Relaxed structures from a DFT study of SrTiO3 (Pm-3m); cubic perovskite structure, in shear on (001) along [100]

They can include metastable forms, forms that only their symmetry keeps from distorting, and reference structures, such as a clean host or a free molecule. Many lattices were held, and may come from another functional.

The crystal (SrTiO3), relaxed in r2SCAN with its shear strain held at 1.4% and its other strains free:
{"group": "Cmmm", "cell": {"a": 5.486, "b": 5.563, "c": 3.906}, "sites": [["O", "2b", 0, 0.5, 0], ["O", "4f", 0.25, 0.25, 0.5], ["Sr", "2a", 0, 0, 0], ["Ti", "2c", 0, 0.5, 0.5]]}

The crystal (SrTiO3), relaxed in r2SCAN with its shear strain held at 3.5% and its other strains free:
{"group": "P2/m", "cell": {"a": 3.906, "b": 3.907, "c": 3.91, "beta": 92.0}, "sites": [["O", "1e", 0.5, 0.5, 0], ["O", "1f", 0, 0.5, 0.5], ["O", "1g", 0.5, 0, 0.5], ["Sr", "1a", 0, 0, 0], ["Ti", "1h", 0.5, 0.5, 0.5]]}

The crystal (SrTiO3), relaxed in r2SCAN with its shear strain held at 7% and its other strains free:
{"group": "P2/m", "cell": {"a": 3.903, "b": 3.907, "c": 3.923, "beta": 94.0}, "sites": [["O", "1e", 0.5, 0.5, 0], ["O", "1f", 0, 0.5, 0.5], ["O", "1g", 0.5, 0, 0.5], ["Sr", "1a", 0, 0, 0], ["Ti", "1h", 0.5, 0.5, 0.5]]}

The crystal (SrTiO3), relaxed in r2SCAN with its shear strain held at 10.5% and its other strains free:
{"group": "P2/m", "cell": {"a": 3.897, "b": 3.908, "c": 3.944, "beta": 95.97}, "sites": [["O", "1e", 0.5, 0.5, 0], ["O", "1f", 0, 0.5, 0.5], ["O", "1g", 0.5, 0, 0.5], ["Sr", "1a", 0, 0, 0], ["Ti", "1h", 0.5, 0.5, 0.5]]}

The crystal (SrTiO3), relaxed in r2SCAN with its shear strain held at 14% and its other strains free:
{"group": "P2/m", "cell": {"a": 3.888, "b": 3.909, "c": 3.978, "beta": 97.9}, "sites": [["O", "1e", 0.5, 0.5, 0], ["O", "1f", 0, 0.5, 0.5], ["O", "1g", 0.5, 0, 0.5], ["Sr", "1a", 0, 0, 0], ["Ti", "1h", 0.5, 0.5, 0.5]]}

The crystal (SrTiO3), relaxed in r2SCAN with its shear strain held at 17.5% and its other strains free:
{"group": "P2/m", "cell": {"a": 3.874, "b": 3.909, "c": 4.026, "beta": 99.78}, "sites": [["O", "1e", 0.5, 0.5, 0], ["O", "1f", 0, 0.5, 0.5], ["O", "1g", 0.5, 0, 0.5], ["Sr", "1a", 0, 0, 0], ["Ti", "1h", 0.5, 0.5, 0.5]]}

The crystal (SrTiO3), relaxed in r2SCAN with its shear strain held at 21% and its other strains free:
{"group": "P2/m", "cell": {"a": 3.853, "b": 3.908, "c": 4.093, "beta": 101.56}, "sites": [["O", "1e", 0.5, 0.5, 0], ["O", "1f", 0, 0.5, 0.5], ["O", "1g", 0.5, 0, 0.5], ["Sr", "1a", 0, 0, 0], ["Ti", "1h", 0.5, 0.5, 0.5]]}

The crystal (SrTiO3), relaxed in r2SCAN with its shear strain held at 24.5% and its other strains free:
{"group": "P2/m", "cell": {"a": 3.825, "b": 3.904, "c": 4.185, "beta": 103.22}, "sites": [["O", "1e", 0.5, 0.5, 0], ["O", "1f", 0, 0.5, 0.5], ["O", "1g", 0.5, 0, 0.5], ["Sr", "1a", 0, 0, 0], ["Ti", "1h", 0.5, 0.5, 0.5]]}

The crystal (SrTiO3), relaxed in r2SCAN with its shear strain held at 28% and its other strains free:
{"group": "P2/m", "cell": {"a": 3.792, "b": 3.897, "c": 4.302, "beta": 104.73}, "sites": [["O", "1e", 0.5, 0.5, 0], ["O", "1f", 0, 0.5, 0.5], ["O", "1g", 0.5, 0, 0.5], ["Sr", "1a", 0, 0, 0], ["Ti", "1h", 0.5, 0.5, 0.5]]}

The crystal (SrTiO3), relaxed in r2SCAN with its shear strain held at 35% and its other strains free:
{"group": "P2/m", "cell": {"a": 3.727, "b": 3.875, "c": 4.607, "beta": 107.27}, "sites": [["O", "1e", 0.5, 0.5, 0], ["O", "1f", 0, 0.5, 0.5], ["O", "1g", 0.5, 0, 0.5], ["Sr", "1a", 0, 0, 0], ["Ti", "1h", 0.5, 0.5, 0.5]]}

The crystal (SrTiO3), relaxed in r2SCAN with its shear strain held at 31.5% and its other strains free:
{"group": "P2/m", "cell": {"a": 3.758, "b": 3.887, "c": 4.446, "beta": 106.07}, "sites": [["O", "1e", 0.5, 0.5, 0], ["O", "1f", 0, 0.5, 0.5], ["O", "1g", 0.5, 0, 0.5], ["Sr", "1a", 0, 0, 0], ["Ti", "1h", 0.5, 0.5, 0.5]]}

The crystal (SrTiO3), relaxed in PBEsol with its shear strain held at 1.4% and its other strains free:
{"group": "Cmmm", "cell": {"a": 5.466, "b": 5.543, "c": 3.892}, "sites": [["O", "2b", 0, 0.5, 0], ["O", "4f", 0.25, 0.25, 0.5], ["Sr", "2a", 0, 0, 0], ["Ti", "2c", 0, 0.5, 0.5]]}

The crystal (SrTiO3), relaxed in PBEsol with its shear strain held at 3.5% and its other strains free:
{"group": "P2/m", "cell": {"a": 3.891, "b": 3.892, "c": 3.895, "beta": 92.0}, "sites": [["O", "1e", 0.5, 0.5, 0], ["O", "1f", 0, 0.5, 0.5], ["O", "1g", 0.5, 0, 0.5], ["Sr", "1a", 0, 0, 0], ["Ti", "1h", 0.5, 0.5, 0.5]]}

The crystal (SrTiO3), relaxed in PBEsol with its shear strain held at 7% and its other strains free:
{"group": "P2/m", "cell": {"a": 3.888, "b": 3.893, "c": 3.907, "beta": 94.0}, "sites": [["O", "1e", 0.5, 0.5, 0], ["O", "1f", 0, 0.5, 0.5], ["O", "1g", 0.5, 0, 0.5], ["Sr", "1a", 0, 0, 0], ["Ti", "1h", 0.5, 0.5, 0.5]]}

The crystal (SrTiO3), relaxed in PBEsol with its shear strain held at 10.5% and its other strains free:
{"group": "P2/m", "cell": {"a": 3.884, "b": 3.894, "c": 3.928, "beta": 95.97}, "sites": [["O", "1e", 0.5, 0.5, 0], ["O", "1f", 0, 0.5, 0.5], ["O", "1g", 0.5, 0, 0.5], ["Sr", "1a", 0, 0, 0], ["Ti", "1h", 0.5, 0.5, 0.5]]}

The crystal (SrTiO3), relaxed in PBEsol with its shear strain held at 14% and its other strains free:
{"group": "P2/m", "cell": {"a": 3.877, "b": 3.895, "c": 3.957, "beta": 97.91}, "sites": [["O", "1e", 0.5, 0.5, 0], ["O", "1f", 0, 0.5, 0.5], ["O", "1g", 0.5, 0, 0.5], ["Sr", "1a", 0, 0, 0], ["Ti", "1h", 0.5, 0.5, 0.5]]}

The crystal (SrTiO3), relaxed in PBEsol with its shear strain held at 17.5% and its other strains free:
{"group": "P2/m", "cell": {"a": 3.864, "b": 3.895, "c": 4.004, "beta": 99.79}, "sites": [["O", "1e", 0.5, 0.5, 0], ["O", "1f", 0, 0.5, 0.5], ["O", "1g", 0.5, 0, 0.5], ["Sr", "1a", 0, 0, 0], ["Ti", "1h", 0.5, 0.5, 0.5]]}

The crystal (SrTiO3), relaxed in PBEsol with its shear strain held at 21% and its other strains free:
{"group": "P2/m", "cell": {"a": 3.846, "b": 3.895, "c": 4.067, "beta": 101.59}, "sites": [["O", "1e", 0.5, 0.5, 0], ["O", "1f", 0, 0.5, 0.5], ["O", "1g", 0.5, 0, 0.5], ["Sr", "1a", 0, 0, 0], ["Ti", "1h", 0.5, 0.5, 0.5]]}

The crystal (SrTiO3), relaxed in PBEsol with its shear strain held at 24.5% and its other strains free:
{"group": "P2/m", "cell": {"a": 3.82, "b": 3.892, "c": 4.152, "beta": 103.27}, "sites": [["O", "1e", 0.5, 0.5, 0], ["O", "1f", 0, 0.5, 0.5], ["O", "1g", 0.5, 0, 0.5], ["Sr", "1a", 0, 0, 0], ["Ti", "1h", 0.5, 0.5, 0.5]]}

The crystal (SrTiO3), relaxed in PBEsol with its shear strain held at 28% and its other strains free:
{"group": "P2/m", "cell": {"a": 3.79, "b": 3.887, "c": 4.263, "beta": 104.81}, "sites": [["O", "1e", 0.5, 0.5, 0], ["O", "1f", 0, 0.5, 0.5], ["O", "1g", 0.5, 0, 0.5], ["Sr", "1a", 0, 0, 0], ["Ti", "1h", 0.5, 0.5, 0.5]]}

The crystal (SrTiO3), relaxed in PBEsol with its shear strain held at 35% and its other strains free:
{"group": "P2/m", "cell": {"a": 3.728, "b": 3.868, "c": 4.549, "beta": 107.42}, "sites": [["O", "1e", 0.5, 0.5, 0], ["O", "1f", 0, 0.5, 0.5], ["O", "1g", 0.5, 0, 0.5], ["Sr", "1a", 0, 0, 0], ["Ti", "1h", 0.5, 0.5, 0.5]]}

The crystal (SrTiO3), relaxed in PBEsol with its shear strain held at 31.5% and its other strains free:
{"group": "P2/m", "cell": {"a": 3.757, "b": 3.878, "c": 4.398, "beta": 106.19}, "sites": [["O", "1e", 0.5, 0.5, 0], ["O", "1f", 0, 0.5, 0.5], ["O", "1g", 0.5, 0, 0.5], ["Sr", "1a", 0, 0, 0], ["Ti", "1h", 0.5, 0.5, 0.5]]}

The crystal (SrTiO3), relaxed in RPBE with the lattice free:
{"group": "Pm-3m", "cell": {"a": 3.972}, "sites": [["O", "3c", 0, 0.5, 0.5], ["Sr", "1a", 0, 0, 0], ["Ti", "1b", 0.5, 0.5, 0.5]]}

The crystal (SrTiO3), relaxed in RPBE with its shear strain held at 1.4% and its other strains free:
{"group": "Cmmm", "cell": {"a": 5.578, "b": 5.656, "c": 3.972}, "sites": [["O", "2b", 0, 0.5, 0], ["O", "4f", 0.25, 0.25, 0.5], ["Sr", "2a", 0, 0, 0], ["Ti", "2c", 0, 0.5, 0.5]]}

The crystal (SrTiO3), relaxed in RPBE with its shear strain held at 3.5% and its other strains free:
{"group": "P2/m", "cell": {"a": 3.971, "b": 3.972, "c": 3.975, "beta": 92.0}, "sites": [["O", "1e", 0.5, 0.5, 0], ["O", "1f", 0, 0.5, 0.5], ["O", "1g", 0.5, 0, 0.5], ["Sr", "1a", 0, 0, 0], ["Ti", "1h", 0.5, 0.5, 0.5]]}

The crystal (SrTiO3), relaxed in RPBE with its shear strain held at 7% and its other strains free:
{"group": "P2/m", "cell": {"a": 3.967, "b": 3.973, "c": 3.989, "beta": 94.0}, "sites": [["O", "1e", 0.5, 0.5, 0], ["O", "1f", 0, 0.5, 0.5], ["O", "1g", 0.5, 0, 0.5], ["Sr", "1a", 0, 0, 0], ["Ti", "1h", 0.5, 0.5, 0.5]]}

The crystal (SrTiO3), relaxed in RPBE with its shear strain held at 10.5% and its other strains free:
{"group": "P2/m", "cell": {"a": 3.96, "b": 3.974, "c": 4.013, "beta": 95.97}, "sites": [["O", "1e", 0.5, 0.5, 0], ["O", "1f", 0, 0.5, 0.5], ["O", "1g", 0.5, 0, 0.5], ["Sr", "1a", 0, 0, 0], ["Ti", "1h", 0.5, 0.5, 0.5]]}

The crystal (SrTiO3), relaxed in RPBE with its shear strain held at 14% and its other strains free:
{"group": "P2/m", "cell": {"a": 3.948, "b": 3.976, "c": 4.049, "beta": 97.89}, "sites": [["O", "1e", 0.5, 0.5, 0], ["O", "1f", 0, 0.5, 0.5], ["O", "1g", 0.5, 0, 0.5], ["Sr", "1a", 0, 0, 0], ["Ti", "1h", 0.5, 0.5, 0.5]]}

The crystal (SrTiO3), relaxed in RPBE with its shear strain held at 17.5% and its other strains free:
{"group": "P2/m", "cell": {"a": 3.931, "b": 3.976, "c": 4.102, "beta": 99.75}, "sites": [["O", "1e", 0.5, 0.5, 0], ["O", "1f", 0, 0.5, 0.5], ["O", "1g", 0.5, 0, 0.5], ["Sr", "1a", 0, 0, 0], ["Ti", "1h", 0.5, 0.5, 0.5]]}

The crystal (SrTiO3), relaxed in RPBE with its shear strain held at 21% and its other strains free:
{"group": "P2/m", "cell": {"a": 3.906, "b": 3.974, "c": 4.178, "beta": 101.52}, "sites": [["O", "1e", 0.5, 0.5, 0], ["O", "1f", 0, 0.5, 0.5], ["O", "1g", 0.5, 0, 0.5], ["Sr", "1a", 0, 0, 0], ["Ti", "1h", 0.5, 0.5, 0.5]]}

The crystal (SrTiO3), relaxed in RPBE with its shear strain held at 24.5% and its other strains free:
{"group": "P2/m", "cell": {"a": 3.874, "b": 3.969, "c": 4.281, "beta": 103.14}, "sites": [["O", "1e", 0.5, 0.5, 0], ["O", "1f", 0, 0.5, 0.5], ["O", "1g", 0.5, 0, 0.5], ["Sr", "1a", 0, 0, 0], ["Ti", "1h", 0.5, 0.5, 0.5]]}

The crystal (SrTiO3), relaxed in RPBE with its shear strain held at 28% and its other strains free:
{"group": "P2/m", "cell": {"a": 3.838, "b": 3.958, "c": 4.415, "beta": 104.59}, "sites": [["O", "1e", 0.5, 0.5, 0], ["O", "1f", 0, 0.5, 0.5], ["O", "1g", 0.5, 0, 0.5], ["Sr", "1a", 0, 0, 0], ["Ti", "1h", 0.5, 0.5, 0.5]]}

The crystal (SrTiO3), relaxed in RPBE with its shear strain held at 31.5% and its other strains free:
{"group": "P2/m", "cell": {"a": 3.803, "b": 3.943, "c": 4.578, "beta": 105.86}, "sites": [["O", "1e", 0.5, 0.5, 0], ["O", "1f", 0, 0.5, 0.5], ["O", "1g", 0.5, 0, 0.5], ["Sr", "1a", 0, 0, 0], ["Ti", "1h", 0.5, 0.5, 0.5]]}

The crystal (SrTiO3), relaxed in RPBE with its shear strain held at 35% and its other strains free:
{"group": "P2/m", "cell": {"a": 3.772, "b": 3.926, "c": 4.763, "beta": 106.97}, "sites": [["O", "1e", 0.5, 0.5, 0], ["O", "1f", 0, 0.5, 0.5], ["O", "1g", 0.5, 0, 0.5], ["Sr", "1a", 0, 0, 0], ["Ti", "1h", 0.5, 0.5, 0.5]]}

The crystal (SrTiO3), relaxed in RPBE with its shear strain held at 29.54% and its other strains free:
{"group": "P2/m", "cell": {"a": 3.822, "b": 3.952, "c": 4.484, "beta": 105.17}, "sites": [["O", "1e", 0.5, 0.5, 0], ["O", "1f", 0, 0.5, 0.5], ["O", "1g", 0.5, 0, 0.5], ["Sr", "1a", 0, 0, 0], ["Ti", "1h", 0.5, 0.5, 0.5]]}
